Relaxed structures: Pmmn CuTe(001) on 6H SiC(0001)B

8 cells of CuTe(001) on 12 of SiC(0001)B, with [100] along [11-20]; the film is strained by +0.2% and −3.8% in the plane and +1.3% along its normal. The learned potential PET-MAD placed the film on the substrate, for up to three pairs of terminations. DFT then relaxed up to 6 Å on each side of the interface, with the rest of the substrate held and the rest of the film rigid, and the same atoms of each slab alone.

The interface (108 C, 32 Cu, 108 Si and 32 Te atoms), relaxed in r2SCAN+rVV10:
280
Lattice="6.1485 0 0 -3.0743 15.9743 0 0 0 48" pbc="T T F"
Si 1.538 0.93 6.657
Si 0.038 3.525 6.657
Si 3.036 3.524 6.656
Si 4.613 6.254 6.657
Si -0.038 8.849 6.656
Si 3.112 8.85 6.657
Si 1.538 11.579 6.657
Si 0.038 14.174 6.657
Si 3.036 14.173 6.656
C 0.026 1.786 6.942
C 3.053 1.784 6.938
C 1.537 4.404 6.941
C 4.61 4.434 6.904
C -0.021 7.109 6.938
C 3.1 7.111 6.942
C -1.537 9.728 6.941
C 1.536 9.758 6.904
C 0.026 12.436 6.942
C 3.053 12.434 6.938
C -1.538 15.083 6.904
C 1.537 15.053 6.941
Si -0.006 1.771 8.824
Si 3.081 1.769 8.823
Si 1.538 4.443 8.823
Si 0.007 7.094 8.823
Si 3.068 7.096 8.824
Si -1.537 9.768 8.823
Si -0.006 12.421 8.824
Si 3.081 12.419 8.823
Si 1.538 15.093 8.823
Si 4.611 4.436 8.915
Si 1.537 9.761 8.915
Si -1.538 15.086 8.915
C 3.077 0 9.457
C 6.144 0.002 9.457
C 1.538 2.662 9.476
C 4.61 2.658 9.457
C 0.003 5.325 9.457
C 3.07 5.327 9.457
C -1.536 7.986 9.476
C 1.536 7.982 9.457
C 3.078 10.65 9.457
C -0.004 10.652 9.457
C -1.538 13.307 9.457
C 1.538 13.311 9.476
Si 0 0 11.362
Si 3.074 0 11.362
Si 1.537 2.662 11.362
Si 4.611 2.662 11.362
Si 0 5.325 11.362
Si 3.074 5.325 11.362
Si -1.537 7.987 11.362
Si 1.537 7.987 11.362
Si 0 10.649 11.362
Si 3.074 10.649 11.362
Si -1.537 13.312 11.362
Si 1.537 13.312 11.362
C 0 1.775 11.993
C 3.074 1.775 11.993
C 1.537 4.437 11.993
C 4.611 4.437 11.993
C 0 7.1 11.993
C 3.074 7.1 11.993
C -1.537 9.762 11.993
C 1.537 9.762 11.993
C 0 12.424 11.993
C 3.074 12.424 11.993
C -1.537 15.087 11.993
C 1.537 15.087 11.993
Si 0 1.775 13.878
Si 3.074 1.775 13.878
Si 1.537 4.437 13.878
Si 4.611 4.437 13.878
Si 0 7.1 13.878
Si 3.074 7.1 13.878
Si -1.537 9.762 13.878
Si 1.537 9.762 13.878
Si 0 12.424 13.878
Si 3.074 12.424 13.878
Si -1.537 15.087 13.878
Si 1.537 15.087 13.878
C 1.537 0.887 14.504
C 4.611 0.887 14.504
C 0 3.55 14.504
C 3.074 3.55 14.504
C 1.537 6.212 14.504
C 4.611 6.212 14.504
C 0 8.875 14.504
C 3.074 8.875 14.504
C -1.537 11.537 14.504
C 1.537 11.537 14.504
C 0 14.199 14.504
C 3.074 14.199 14.504
Si 1.537 0.887 16.39
Si 4.611 0.887 16.39
Si 0 3.55 16.39
Si 3.074 3.55 16.39
Si 1.537 6.212 16.39
Si 4.611 6.212 16.39
Si 0 8.875 16.39
Si 3.074 8.875 16.39
Si -1.537 11.537 16.39
Si 1.537 11.537 16.39
Si 0 14.199 16.39
Si 3.074 14.199 16.39
C 0 0 17.014
C 3.074 0 17.014
C 1.537 2.662 17.014
C 4.611 2.662 17.014
C 0 5.325 17.014
C 3.074 5.325 17.014
C -1.537 7.987 17.014
C 1.537 7.987 17.014
C 0 10.649 17.014
C 3.074 10.649 17.014
C -1.537 13.312 17.014
C 1.537 13.312 17.014
Si 0 0 18.905
Si 3.074 0 18.905
Si 1.537 2.662 18.905
Si 4.611 2.662 18.905
Si 0 5.325 18.905
Si 3.074 5.325 18.905
Si -1.537 7.987 18.905
Si 1.537 7.987 18.905
Si 0 10.649 18.905
Si 3.074 10.649 18.905
Si -1.537 13.312 18.905
Si 1.537 13.312 18.905
C 1.537 0.887 19.536
C 4.611 0.887 19.536
C 0 3.55 19.536
C 3.074 3.55 19.536
C 1.537 6.212 19.536
C 4.611 6.212 19.536
C 0 8.875 19.536
C 3.074 8.875 19.536
C -1.537 11.537 19.536
C 1.537 11.537 19.536
C 0 14.199 19.536
C 3.074 14.199 19.536
Si 1.537 0.887 21.421
Si 4.611 0.887 21.421
Si 0 3.55 21.421
Si 3.074 3.55 21.421
Si 1.537 6.212 21.421
Si 4.611 6.212 21.421
Si 0 8.875 21.421
Si 3.074 8.875 21.421
Si -1.537 11.537 21.421
Si 1.537 11.537 21.421
Si 0 14.199 21.421
Si 3.074 14.199 21.421
C 0 1.775 22.047
C 3.074 1.775 22.047
C 1.537 4.437 22.047
C 4.611 4.437 22.047
C 0 7.1 22.047
C 3.074 7.1 22.047
C -1.537 9.762 22.047
C 1.537 9.762 22.047
C 0 12.424 22.047
C 3.074 12.424 22.047
C -1.537 15.087 22.047
C 1.537 15.087 22.047
Si -0.012 1.78 23.95
Si 3.086 1.78 23.95
Si 1.537 4.438 23.911
Si 4.611 4.424 23.949
Si 0.011 7.102 23.949
Si 3.063 7.102 23.949
Si -1.537 9.759 23.911
Si 1.537 15.083 23.918
Si 1.537 9.747 23.951
Si -0.011 12.43 23.953
Si 3.085 12.43 23.953
Si -1.537 15.075 23.953
C 1.537 2.66 24.5
C -0.001 5.324 24.507
C 3.075 5.324 24.508
C 4.611 7.983 24.506
C -0.001 10.651 24.502
C 3.075 10.651 24.502
C 1.537 13.303 24.523
C -3.073 15.972 24.511
C -0.001 15.972 24.511
C 4.611 2.663 24.677
C 1.537 7.982 24.677
C -1.538 13.311 24.69
Si 1.537 2.752 26.366
Si 0.073 5.28 26.38
Si 3.001 5.279 26.38
Si -1.537 8.062 26.377
Si -0.071 10.6 26.369
Si 3.145 10.6 26.37
Si 1.537 13.393 26.403
Si 0.076 15.934 26.386
Si 2.997 15.934 26.385
Si 4.611 2.669 26.709
Si 1.537 7.982 26.712
Si -1.538 13.308 26.735
C 1.537 4.436 26.98
C -1.537 9.756 26.964
C 1.537 15.086 26.991
C 0.093 1.722 27.085
C 2.98 1.722 27.087
C 4.611 4.549 27.103
C -0.097 7.041 27.109
C 3.171 7.041 27.11
C 1.537 9.866 27.062
C 0.095 12.356 27.125
C 2.978 12.356 27.125
C -1.538 15.207 27.113
Si 1.536 0.923 28.021
Si 4.612 6.205 28.025
Si 1.536 11.493 28.044
Te 4.603 2.054 30.447
Te -1.547 10.092 30.387
Te 1.525 14.063 30.412
Te 1.522 2.018 30.517
Te 1.547 6.048 30.452
Te 1.523 10.14 30.497
Te -1.552 13.994 30.495
Te 4.634 6.072 30.665
Cu 1.534 0.03 32.142
Cu 4.595 0.046 32.086
Cu 1.578 8.07 32.128
Cu 4.571 8.143 32.119
Cu -1.552 12.056 32.141
Cu 4.563 4.006 32.154
Cu 1.585 4.062 32.153
Cu 1.532 12.069 32.165
Cu -0.083 2.023 32.746
Cu -0.068 10.095 32.722
Cu 3.126 10.102 32.746
Cu 0.036 14.032 32.704
Cu 3.015 14.039 32.706
Cu 3.132 2.012 32.767
Cu 0.195 6.068 32.822
Cu 2.925 6.067 32.847
Te -0.006 8.113 34.346
Te 0 0.033 34.37
Te 3.049 0.018 34.379
Te -0.005 4.027 34.354
Te 3.085 4.016 34.398
Te 3.088 8.111 34.384
Te -0.015 12.069 34.393
Te 3.057 12.08 34.402
Te 1.541 2.065 37.562
Te 4.615 2.065 37.562
Te 1.541 6.058 37.562
Te 4.615 6.058 37.562
Te -1.533 10.052 37.562
Te 1.541 10.052 37.562
Te -1.533 14.045 37.562
Te 1.541 14.045 37.562
Cu 1.554 0.068 39.204
Cu 4.628 0.068 39.204
Cu 1.554 4.062 39.204
Cu 4.628 4.062 39.204
Cu -1.52 8.055 39.204
Cu 1.554 8.055 39.204
Cu -1.52 12.049 39.204
Cu 1.554 12.049 39.204
Cu 0.011 2.057 39.816
Cu 3.085 2.057 39.816
Cu 0.011 6.051 39.816
Cu 3.085 6.051 39.816
Cu 0.011 10.044 39.816
Cu 3.085 10.044 39.816
Cu 0.011 14.038 39.816
Cu 3.085 14.038 39.816
Te 0.005 0.06 41.466
Te 3.079 0.06 41.466
Te 0.005 4.054 41.466
Te 3.079 4.054 41.466
Te 0.005 8.048 41.466
Te 3.079 8.048 41.466
Te 0.005 12.041 41.466
Te 3.079 12.041 41.466

The strained slab of Pmmn CuTe(001) alone (32 Cu and 32 Te atoms), relaxed in r2SCAN+rVV10:
64
Lattice="6.1485 0 0 -3.0743 15.9743 0 0 0 24" pbc="T T F"
Te 1.536 2.059 6.534
Te 4.613 2.062 6.53
Te 1.535 6.054 6.531
Te 4.613 6.056 6.533
Te -1.534 10.048 6.533
Te 1.538 10.049 6.534
Te -1.537 14.041 6.534
Te 1.538 14.042 6.533
Cu 1.542 0.064 8.177
Cu 4.606 0.064 8.174
Cu 1.547 4.056 8.174
Cu 4.602 4.059 8.175
Cu -1.545 8.051 8.176
Cu 1.545 8.052 8.175
Cu -1.54 12.045 8.176
Cu 1.54 12.045 8.177
Cu -0.006 2.062 8.772
Cu 3.079 2.06 8.778
Cu 0.004 6.054 8.772
Cu 3.07 6.055 8.78
Cu -0.003 10.048 8.775
Cu 3.078 10.05 8.78
Cu 0.002 14.04 8.778
Cu 3.074 14.043 8.776
Te 0.001 0.066 10.411
Te 3.075 0.064 10.416
Te 0 4.058 10.408
Te 3.074 4.057 10.418
Te 0.001 8.05 10.41
Te 3.075 8.053 10.418
Te 0.002 12.044 10.414
Te 3.076 12.048 10.416
Te 1.54 2.068 13.566
Te 4.614 2.068 13.566
Te 1.54 6.062 13.566
Te 4.614 6.062 13.566
Te -1.534 10.055 13.566
Te 1.54 10.055 13.566
Te -1.534 14.049 13.566
Te 1.54 14.049 13.566
Cu 1.553 0.072 15.208
Cu 4.627 0.072 15.208
Cu 1.553 4.065 15.208
Cu 4.627 4.065 15.208
Cu -1.522 8.059 15.208
Cu 1.553 8.059 15.208
Cu -1.522 12.053 15.208
Cu 1.553 12.053 15.208
Cu 0.009 2.061 15.82
Cu 3.083 2.061 15.82
Cu 0.009 6.055 15.82
Cu 3.083 6.055 15.82
Cu 0.009 10.048 15.82
Cu 3.083 10.048 15.82
Cu 0.009 14.042 15.82
Cu 3.084 14.042 15.82
Te 0.004 0.064 17.47
Te 3.078 0.064 17.47
Te 0.004 4.058 17.47
Te 3.078 4.058 17.47
Te 0.004 8.051 17.47
Te 3.078 8.051 17.47
Te 0.004 12.045 17.47
Te 3.078 12.045 17.47

The interface (108 C, 32 Cu, 108 Si and 32 Te atoms), relaxed in r2SCAN+rVV10:
280
Lattice="6.1485 0 0 -3.0743 15.9743 0 0 0 48" pbc="T T F"
Si 0.003 1.832 6.684
Si 1.49 4.412 6.685
Si 4.657 4.412 6.683
Si 3.077 7.157 6.684
Si -1.584 9.737 6.685
Si 1.583 9.737 6.683
Si 0.003 12.481 6.684
Si -1.491 15.062 6.683
Si 1.49 15.061 6.685
C -0.001 0.001 6.906
C 1.524 2.672 6.935
C 4.631 2.674 6.938
C -0.001 5.307 6.935
C 3.073 5.326 6.906
C 1.556 7.999 6.938
C 4.599 7.997 6.935
C 3.073 10.631 6.935
C -0.001 10.651 6.906
C -1.518 13.323 6.938
C 1.525 13.322 6.935
C -0.001 15.956 6.935
Si 3.074 0.032 8.798
Si 1.564 2.648 8.797
Si 4.585 2.648 8.799
Si -0.001 5.357 8.798
Si -1.51 7.972 8.797
Si 1.511 7.972 8.799
Si 3.074 10.682 8.798
Si -1.563 13.297 8.799
Si 1.565 13.297 8.797
Si 0 0.001 8.909
Si 3.074 5.326 8.909
Si 0 10.651 8.909
C 0 1.78 9.444
C 1.532 4.436 9.444
C 4.616 4.436 9.444
C 3.075 7.105 9.444
C -1.542 9.761 9.444
C 1.542 9.76 9.444
C 0 12.43 9.444
C -1.533 15.085 9.444
C 1.532 15.085 9.444
C 3.074 1.776 9.463
C 0 7.101 9.463
C 3.074 12.426 9.463
Si 0 1.775 11.345
Si 3.074 1.775 11.345
Si 1.537 4.437 11.345
Si 4.611 4.437 11.345
Si 0 7.1 11.345
Si 3.074 7.1 11.345
Si -1.537 9.762 11.345
Si 1.537 9.762 11.345
Si 0 12.424 11.345
Si 3.074 12.424 11.345
Si -1.537 15.087 11.345
Si 1.537 15.087 11.345
C 1.537 0.887 11.971
C 4.611 0.887 11.971
C 0 3.55 11.971
C 3.074 3.55 11.971
C 1.537 6.212 11.971
C 4.611 6.212 11.971
C 0 8.875 11.971
C 3.074 8.875 11.971
C -1.537 11.537 11.971
C 1.537 11.537 11.971
C 0 14.199 11.971
C 3.074 14.199 11.971
Si 1.537 0.887 13.857
Si 4.611 0.887 13.857
Si 0 3.55 13.857
Si 3.074 3.55 13.857
Si 1.537 6.212 13.857
Si 4.611 6.212 13.857
Si 0 8.875 13.857
Si 3.074 8.875 13.857
Si -1.537 11.537 13.857
Si 1.537 11.537 13.857
Si 0 14.199 13.857
Si 3.074 14.199 13.857
C 0 0 14.481
C 3.074 0 14.481
C 1.537 2.662 14.481
C 4.611 2.662 14.481
C 0 5.325 14.481
C 3.074 5.325 14.481
C -1.537 7.987 14.481
C 1.537 7.987 14.481
C 0 10.649 14.481
C 3.074 10.649 14.481
C -1.537 13.312 14.481
C 1.537 13.312 14.481
Si 0 0 16.372
Si 3.074 0 16.372
Si 1.537 2.662 16.372
Si 4.611 2.662 16.372
Si 0 5.325 16.372
Si 3.074 5.325 16.372
Si -1.537 7.987 16.372
Si 1.537 7.987 16.372
Si 0 10.649 16.372
Si 3.074 10.649 16.372
Si -1.537 13.312 16.372
Si 1.537 13.312 16.372
C 1.537 0.887 17.003
C 4.611 0.887 17.003
C 0 3.55 17.003
C 3.074 3.55 17.003
C 1.537 6.212 17.003
C 4.611 6.212 17.003
C 0 8.875 17.003
C 3.074 8.875 17.003
C -1.537 11.537 17.003
C 1.537 11.537 17.003
C 0 14.199 17.003
C 3.074 14.199 17.003
Si 1.537 0.887 18.888
Si 4.611 0.887 18.888
Si 0 3.55 18.888
Si 3.074 3.55 18.888
Si 1.537 6.212 18.888
Si 4.611 6.212 18.888
Si 0 8.875 18.888
Si 3.074 8.875 18.888
Si -1.537 11.537 18.888
Si 1.537 11.537 18.888
Si 0 14.199 18.888
Si 3.074 14.199 18.888
C 0 1.775 19.514
C 3.074 1.775 19.514
C 1.537 4.437 19.514
C 4.611 4.437 19.514
C 0 7.1 19.514
C 3.074 7.1 19.514
C -1.537 9.762 19.514
C 1.537 9.762 19.514
C 0 12.424 19.514
C 3.074 12.424 19.514
C -1.537 15.087 19.514
C 1.537 15.087 19.514
Si 0 1.775 21.4
Si 3.074 1.775 21.4
Si 1.537 4.437 21.4
Si 4.611 4.437 21.4
Si 0 7.1 21.4
Si 3.074 7.1 21.4
Si -1.537 9.762 21.4
Si 1.537 9.762 21.4
Si 0 12.424 21.4
Si 3.074 12.424 21.4
Si -1.537 15.087 21.4
Si 1.537 15.087 21.4
C 0 0 22.024
C 3.074 0 22.024
C 1.537 2.662 22.024
C 4.611 2.662 22.024
C 0 5.325 22.024
C 3.074 5.325 22.024
C -1.537 7.987 22.024
C 1.537 7.987 22.024
C 0 10.649 22.024
C 3.074 10.649 22.024
C -1.537 13.312 22.024
C 1.537 13.312 22.024
Si 1.537 2.61 23.889
Si -0.035 5.328 23.884
Si 3.109 5.328 23.884
Si -1.537 7.985 23.912
Si 1.537 8.009 23.931
Si 0.015 10.645 23.926
Si 3.06 10.645 23.926
Si -1.537 13.321 23.921
Si 1.537 13.323 23.909
Si 0.016 0.008 23.967
Si 3.057 0.007 23.967
Si 4.611 2.663 23.976
C 1.537 4.426 24.316
C 0.012 7.086 24.522
C 3.063 7.086 24.522
C -1.537 9.749 24.495
C 0.005 12.426 24.496
C 3.069 12.426 24.496
C 1.537 15.101 24.534
C 0.012 1.797 24.6
C 3.062 1.796 24.6
C 4.612 4.458 24.642
C 1.538 9.758 24.666
C -1.538 15.064 24.657
Si 1.537 4.42 26.058
Si 0.058 7.048 26.392
Si 3.017 7.048 26.392
Si -1.537 9.84 26.357
Si -0.066 12.365 26.363
Si 3.141 12.365 26.363
Si 1.537 15.183 26.416
Si 0.027 1.791 26.589
Si 3.047 1.791 26.59
Si 4.612 4.515 26.646
Si 1.537 9.771 26.706
Si -1.537 15.03 26.697
C 4.611 0.943 27.023
C 1.537 6.061 26.989
C -1.537 11.522 26.961
C 1.537 0.855 27.098
C 0.125 3.66 27.096
C 2.949 3.66 27.096
C 4.612 6.361 27.112
C -0.078 8.801 27.081
C 3.154 8.801 27.082
C 1.537 11.627 27.076
C 0.107 14.121 27.103
C 2.967 14.121 27.103
Si -1.536 8.039 28.036
Si 1.537 13.271 28.017
Si 1.537 4.48 28.21
Te 1.53 0.958 30.082
Te 4.605 0.922 30.194
Te -1.548 12.794 30.305
Te 4.601 4.901 30.459
Te -1.529 8.876 30.53
Te 1.54 8.91 30.475
Te 1.52 12.889 30.605
Te 1.522 4.951 30.698
Cu -1.552 14.949 31.774
Cu 1.532 2.825 32.027
Cu 4.598 2.8 31.985
Cu 1.537 14.996 31.986
Cu 4.59 6.905 32.147
Cu -1.566 10.931 32.123
Cu 1.566 7.017 32.219
Cu 1.567 10.838 32.155
Cu 0.067 0.892 32.526
Cu 2.989 0.886 32.52
Cu -0.237 12.968 32.691
Cu 3.278 12.975 32.695
Cu -0.251 4.85 32.834
Cu 3.295 4.848 32.833
Cu -0.011 8.906 32.812
Cu 3.1 8.908 32.843
Te 0.01 14.959 34.234
Te 3.03 14.964 34.243
Te 0.007 2.789 34.285
Te 3.059 2.781 34.284
Te 0.015 10.964 34.324
Te 3.053 10.973 34.349
Te 0.014 6.871 34.385
Te 3.06 6.861 34.406
Te 1.53 0.903 37.519
Te 4.604 0.903 37.519
Te 1.53 4.896 37.519
Te 4.604 4.896 37.519
Te -1.544 8.89 37.519
Te 1.53 8.89 37.519
Te -1.544 12.883 37.519
Te 1.53 12.883 37.519
Cu 1.543 2.9 39.161
Cu 4.617 2.9 39.161
Cu 1.543 6.893 39.161
Cu 4.617 6.893 39.161
Cu -1.531 10.887 39.161
Cu 1.543 10.887 39.161
Cu -1.531 14.881 39.161
Cu 1.543 14.881 39.161
Cu 0 0.895 39.773
Cu 3.074 0.895 39.773
Cu 0 4.889 39.773
Cu 3.074 4.889 39.773
Cu 0 8.883 39.773
Cu 3.074 8.883 39.773
Cu 0 12.876 39.773
Cu 3.074 12.876 39.773
Te -0.006 2.892 41.423
Te 3.068 2.892 41.423
Te -0.006 6.886 41.423
Te 3.068 6.886 41.423
Te -0.006 10.879 41.423
Te 3.068 10.879 41.423
Te -0.006 14.873 41.423
Te 3.068 14.873 41.423

The interface (108 C, 32 Cu, 108 Si and 32 Te atoms), relaxed in r2SCAN+rVV10:
280
Lattice="6.1485 0 0 -3.0743 15.9743 0 0 0 48" pbc="T T F"
C 4.612 4.437 6.504
C 1.537 9.762 6.504
C -1.537 15.086 6.504
Si 4.612 0.888 7.143
Si 1.537 6.212 7.143
Si -1.537 11.537 7.143
Si 1.535 0.819 7.392
Si -0.059 3.586 7.396
Si 3.133 3.585 7.394
Si 4.61 6.144 7.392
Si 0.059 8.91 7.394
Si 3.015 8.91 7.396
Si 1.535 11.469 7.392
Si -0.059 14.235 7.396
Si 3.133 14.235 7.394
C 3.088 1.767 7.849
C 0.013 7.091 7.849
C 3.088 12.416 7.849
C -0.014 1.767 7.853
C 1.537 4.454 7.853
C 3.06 7.092 7.853
C -1.538 9.778 7.853
C -0.014 12.417 7.853
C 1.537 15.103 7.853
C 4.611 4.438 8.21
C 1.537 9.762 8.21
C -1.537 15.087 8.21
Si -0.007 1.772 9.825
Si 3.079 1.77 9.823
Si 1.537 4.445 9.823
Si 0.005 7.095 9.823
Si 3.067 7.096 9.825
Si -1.537 9.769 9.823
Si -0.007 12.421 9.825
Si 3.079 12.419 9.823
Si 1.537 15.094 9.823
Si 4.611 4.436 9.992
Si 1.537 9.761 9.992
Si -1.537 15.085 9.992
C 1.536 2.662 10.427
C 4.611 7.987 10.427
C 1.536 13.312 10.427
C 3.091 0.009 10.476
C 6.13 0.011 10.476
C 4.609 2.641 10.477
C 0.017 5.334 10.476
C 3.056 5.335 10.476
C 1.535 7.965 10.477
C -0.018 10.66 10.476
C 3.091 10.658 10.476
C -1.539 13.29 10.477
Si 0 0 12.37
Si 3.074 0 12.37
Si 1.537 2.662 12.37
Si 4.611 2.662 12.37
Si 0 5.325 12.37
Si 3.074 5.325 12.37
Si -1.537 7.987 12.37
Si 1.537 7.987 12.37
Si 0 10.649 12.37
Si 3.074 10.649 12.37
Si -1.537 13.312 12.37
Si 1.537 13.312 12.37
C 0 1.775 13.001
C 3.074 1.775 13.001
C 1.537 4.437 13.001
C 4.611 4.437 13.001
C 0 7.1 13.001
C 3.074 7.1 13.001
C -1.537 9.762 13.001
C 1.537 9.762 13.001
C 0 12.424 13.001
C 3.074 12.424 13.001
C -1.537 15.087 13.001
C 1.537 15.087 13.001
Si 0 1.775 14.886
Si 3.074 1.775 14.886
Si 1.537 4.437 14.886
Si 4.611 4.437 14.886
Si 0 7.1 14.886
Si 3.074 7.1 14.886
Si -1.537 9.762 14.886
Si 1.537 9.762 14.886
Si 0 12.424 14.886
Si 3.074 12.424 14.886
Si -1.537 15.087 14.886
Si 1.537 15.087 14.886
C 1.537 0.887 15.512
C 4.611 0.887 15.512
C 0 3.55 15.512
C 3.074 3.55 15.512
C 1.537 6.212 15.512
C 4.611 6.212 15.512
C 0 8.875 15.512
C 3.074 8.875 15.512
C -1.537 11.537 15.512
C 1.537 11.537 15.512
C 0 14.199 15.512
C 3.074 14.199 15.512
Si 1.537 0.887 17.397
Si 4.611 0.887 17.397
Si 0 3.55 17.397
Si 3.074 3.55 17.397
Si 1.537 6.212 17.397
Si 4.611 6.212 17.397
Si 0 8.875 17.397
Si 3.074 8.875 17.397
Si -1.537 11.537 17.397
Si 1.537 11.537 17.397
Si 0 14.199 17.397
Si 3.074 14.199 17.397
C 0 0 18.022
C 3.074 0 18.022
C 1.537 2.662 18.022
C 4.611 2.662 18.022
C 0 5.325 18.022
C 3.074 5.325 18.022
C -1.537 7.987 18.022
C 1.537 7.987 18.022
C 0 10.649 18.022
C 3.074 10.649 18.022
C -1.537 13.312 18.022
C 1.537 13.312 18.022
Si 0 0 19.913
Si 3.074 0 19.913
Si 1.537 2.662 19.913
Si 4.611 2.662 19.913
Si 0 5.325 19.913
Si 3.074 5.325 19.913
Si -1.537 7.987 19.913
Si 1.537 7.987 19.913
Si 0 10.649 19.913
Si 3.074 10.649 19.913
Si -1.537 13.312 19.913
Si 1.537 13.312 19.913
C 1.537 0.887 20.544
C 4.611 0.887 20.544
C 0 3.55 20.544
C 3.074 3.55 20.544
C 1.537 6.212 20.544
C 4.611 6.212 20.544
C 0 8.875 20.544
C 3.074 8.875 20.544
C -1.537 11.537 20.544
C 1.537 11.537 20.544
C 0 14.199 20.544
C 3.074 14.199 20.544
Si 1.537 0.887 22.428
Si 4.611 0.887 22.428
Si 0 3.55 22.428
Si 3.074 3.55 22.428
Si 1.537 6.212 22.428
Si 4.611 6.212 22.428
Si 0 8.875 22.428
Si 3.074 8.875 22.428
Si -1.537 11.537 22.428
Si 1.537 11.537 22.428
Si 0 14.199 22.428
Si 3.074 14.199 22.428
C 0.002 1.773 23.047
C 3.072 1.774 23.049
C 1.537 4.431 23.041
C 4.611 4.432 23.049
C -0.003 7.098 23.042
C 3.077 7.098 23.042
C -1.537 9.767 23.049
C 0.002 12.427 23.05
C 3.074 12.427 23.049
C 1.536 15.086 23.046
C 1.538 9.77 23.052
C -1.537 15.085 23.051
Si -0.008 1.78 24.944
Si 3.081 1.78 24.946
Si 1.536 4.435 24.931
Si 0.011 7.109 24.945
Si 3.063 7.109 24.943
Si -1.536 9.769 24.947
Si -0.009 12.421 24.943
Si 3.087 12.42 24.942
Si -1.538 15.081 24.946
Si 1.537 15.093 24.929
Si 4.614 4.415 24.952
Si 1.538 9.755 24.963
C 0.012 5.314 25.537
C 3.064 5.313 25.533
C -1.537 8.005 25.544
C 1.539 7.992 25.524
C -1.535 13.309 25.549
C 1.541 13.318 25.548
C 3.082 0 25.553
C 6.138 0.001 25.551
C 4.612 2.637 25.568
C 1.534 2.661 25.571
C -0.006 10.66 25.574
C 3.083 10.661 25.576
Si 2.948 0.032 27.428
Si -0.108 5.353 27.436
Si 3.194 5.363 27.428
Si 4.612 7.807 27.436
Si 1.553 13.351 27.434
Si -2.986 15.966 27.436
Si 1.531 2.699 27.486
Si 4.606 2.682 27.507
Si 1.537 7.969 27.468
Si 0.065 10.671 27.484
Si 3.023 10.655 27.491
Si -1.527 13.362 27.463
C 3.075 1.773 28.05
C 4.61 4.405 28.016
C 0.024 7.077 27.973
C 3.05 7.079 27.974
C 1.536 9.736 28
C -1.535 15.076 28.036
C -0.016 1.753 28.069
C 0.008 12.474 28.055
C 3.092 12.461 28.072
Te 0.019 1.203 30.412
Te 0.009 12.982 30.385
Te 3.098 12.983 30.384
Te 3.074 1.195 30.462
Te 0.02 8.947 30.714
Te 3.124 8.962 30.732
Te 0.053 5.166 30.783
Te 3.093 5.167 30.772
Cu -0.005 11.088 32.168
Cu 3.13 11.115 32.189
Cu -2.899 15.062 32.167
Cu -0.118 15.071 32.163
Cu 0.017 3.044 32.255
Cu 3.114 3.061 32.264
Cu 0.012 7.075 32.477
Cu 3.127 7.081 32.474
Cu 4.636 1.113 32.882
Cu -1.5 9.076 32.947
Cu 1.557 9.084 32.908
Cu 1.49 13.026 32.878
Cu 1.607 1.114 32.987
Cu 1.577 5.083 32.992
Cu 4.635 5.067 32.995
Cu -1.442 13.045 32.989
Te 1.58 15.053 34.337
Te -1.522 11.054 34.533
Te 1.573 11.072 34.492
Te -1.518 15.061 34.529
Te 1.556 3.094 34.569
Te 4.643 3.051 34.557
Te 1.57 7.104 34.645
Te 4.642 7.083 34.669
Te 0.029 1.077 37.736
Te 3.103 1.077 37.736
Te 0.029 5.071 37.736
Te 3.103 5.071 37.736
Te 0.029 9.064 37.736
Te 3.103 9.064 37.736
Te 0.029 13.058 37.736
Te 3.103 13.058 37.736
Cu 0.042 3.074 39.377
Cu 3.116 3.074 39.377
Cu 0.042 7.068 39.377
Cu 3.116 7.068 39.377
Cu 0.041 11.061 39.377
Cu 3.116 11.061 39.377
Cu 0.042 15.055 39.377
Cu 3.116 15.055 39.377
Cu 1.572 1.07 39.989
Cu 4.647 1.07 39.989
Cu 1.572 5.063 39.989
Cu 4.647 5.063 39.989
Cu -1.502 9.057 39.989
Cu 1.573 9.057 39.989
Cu -1.502 13.05 39.989
Cu 1.572 13.05 39.989
Te 1.567 3.067 41.639
Te 4.641 3.067 41.639
Te 1.567 7.06 41.639
Te 4.641 7.06 41.639
Te -1.507 11.054 41.639
Te 1.567 11.054 41.639
Te -1.507 15.047 41.639
Te 1.567 15.047 41.639
